Relaxed structures from a DFT study of the gas-phase ligand exchange Ir(acac)(cod) + AlH3 → IrH(cod) + AlH2(acac); acac: acetylacetonate, cod: 1,5-cyclooctadiene

They can include metastable forms and fragments. Learned potentials proposed many of the starting structures.

A free molecule (13 C, 19 H, 1 Ir and 2 O atoms, singlet), relaxed in ωB97X-D3(BJ):
35
pbc="F F F"
Ir 0.094 -0.007 0.047
C -4.155 0.61 0.696
H -4.078 1.584 1.204
H -5.029 0.61 0.033
H -4.286 -0.155 1.477
C -2.865 0.34 -0.041
O -1.828 0.325 0.7
C -2.897 0.136 -1.432
H -3.873 0.183 -1.914
C -1.791 -0.124 -2.259
C -2.006 -0.318 -3.741
H -1.408 0.426 -4.289
H -1.63 -1.313 -4.028
H -3.06 -0.227 -4.031
O -0.575 -0.217 -1.887
C 0.601 -0.564 1.986
H -0.32 -0.798 2.536
C 0.891 0.816 1.801
H 0.165 1.526 2.218
C 2.31 1.355 1.632
H 2.385 2.343 2.113
H 3.019 0.708 2.171
C 2.693 1.471 0.146
H 3.788 1.404 0.012
H 2.396 2.465 -0.226
C 1.979 0.441 -0.711
H 1.875 0.722 -1.767
C 1.906 -0.95 -0.418
H 1.747 -1.618 -1.274
C 2.591 -1.585 0.79
H 3.495 -1.011 1.047
H 2.944 -2.592 0.521
C 1.636 -1.675 1.993
H 1.089 -2.63 1.947
H 2.197 -1.684 2.946

The products' complex (1 Al, 13 C, 22 H, 1 Ir and 2 O atoms, singlet), relaxed in ωB97X-D3(BJ):
39
pbc="F F F"
Ir -1.516 0.407 -1.111
C 2.13 2.777 1.968
H 2.997 2.401 2.525
H 1.216 2.627 2.564
H 2.234 3.86 1.799
C 1.955 2.09 0.641
O 0.991 2.519 -0.076
C 2.814 1.045 0.26
H 3.609 0.746 0.941
C 2.71 0.4 -0.983
C 3.674 -0.692 -1.36
H 4.433 -0.87 -0.587
H 4.165 -0.423 -2.308
H 3.107 -1.618 -1.54
O 1.825 0.677 -1.859
C -0.601 -1.528 -0.768
H 0.258 -1.589 -1.444
C -1.87 -1.717 -1.345
H -1.9 -1.947 -2.417
C -3.124 -2.095 -0.577
H -3.148 -3.184 -0.382
H -3.984 -1.887 -1.234
C -3.303 -1.309 0.738
H -2.827 -1.841 1.576
H -4.374 -1.267 0.986
C -2.758 0.113 0.656
H -3.507 0.915 0.661
C -1.453 0.463 1.047
H -1.279 1.501 1.35
C -0.423 -0.518 1.567
H 0.548 -0.001 1.589
H -0.655 -0.789 2.614
C -0.29 -1.784 0.701
H -0.943 -2.586 1.078
H 0.738 -2.169 0.785
Al 0.359 1.806 -1.673
H 0.501 2.943 -2.768
H -0.769 0.465 -2.59
H -1.543 2.062 -1.025

An intermediate (1 Al, 13 C, 22 H, 1 Ir and 2 O atoms, singlet), relaxed in ωB97X-D3(BJ):
39
pbc="F F F"
Ir -0.624 -0.146 0.568
C 3.373 0.042 -1.419
H 3.553 0.726 -0.58
H 3.145 0.623 -2.328
H 4.283 -0.544 -1.626
C 2.21 -0.876 -1.096
O 1.634 -0.739 -0.01
C 1.899 -1.871 -2.108
H 2.504 -1.822 -3.016
C 1.033 -2.93 -2.023
C 0.963 -3.948 -3.132
H 1.2 -4.941 -2.72
H -0.068 -3.996 -3.517
H 1.651 -3.721 -3.957
O 0.226 -3.202 -1.023
C -1.854 1.495 -0.027
H -2.455 1.197 -0.891
C -0.484 1.79 -0.281
H -0.149 1.719 -1.323
C 0.379 2.681 0.596
H 0.173 3.749 0.398
H 1.425 2.507 0.297
C 0.237 2.363 2.098
H -0.531 3.001 2.562
H 1.178 2.614 2.61
C -0.088 0.892 2.348
H 0.686 0.326 2.878
C -1.423 0.4 2.459
H -1.56 -0.493 3.077
C -2.674 1.248 2.345
H -2.82 1.841 3.267
H -3.53 0.558 2.275
C -2.647 2.145 1.103
H -3.675 2.337 0.758
H -2.218 3.131 1.334
Al -1.076 -2.381 -0.177
H -0.488 -1.672 1.353
H -1.047 -0.783 -0.978
H -2.343 -3.32 -0.094

The reactants' complex (1 Al, 13 C, 22 H, 1 Ir and 2 O atoms, singlet), relaxed in ωB97X-D3(BJ):
39
pbc="F F F"
Ir 0.109 0.207 0.093
C -4.153 -0.011 0.693
H -4.181 0.553 1.637
H -5.023 0.25 0.077
H -4.196 -1.082 0.948
C -2.848 0.252 -0.01
O -1.814 0.084 0.727
C -2.845 0.629 -1.359
H -3.814 0.724 -1.847
C -1.709 0.857 -2.151
C -1.875 1.183 -3.611
H -1.193 1.999 -3.889
H -1.582 0.291 -4.188
H -2.909 1.449 -3.867
O -0.494 0.792 -1.76
C 0.718 -0.883 1.825
H -0.149 -1.434 2.204
C 0.765 0.504 2.078
H -0.087 0.938 2.615
C 2.07 1.29 2.153
H 1.979 2.07 2.924
H 2.878 0.624 2.49
C 2.422 1.937 0.804
H 3.508 2.126 0.727
H 1.934 2.923 0.736
C 1.948 1.115 -0.38
H 1.794 1.688 -1.303
C 2.101 -0.279 -0.528
H 2.063 -0.666 -1.55
C 2.86 -1.151 0.469
H 3.689 -0.566 0.897
H 3.321 -1.983 -0.081
C 1.959 -1.722 1.581
H 1.63 -2.733 1.301
H 2.522 -1.833 2.525
Al -0.277 -2.308 -0.653
H -1.338 -1.897 -1.78
H -0.894 -3.034 0.635
H 1.113 -2.9 -1.182
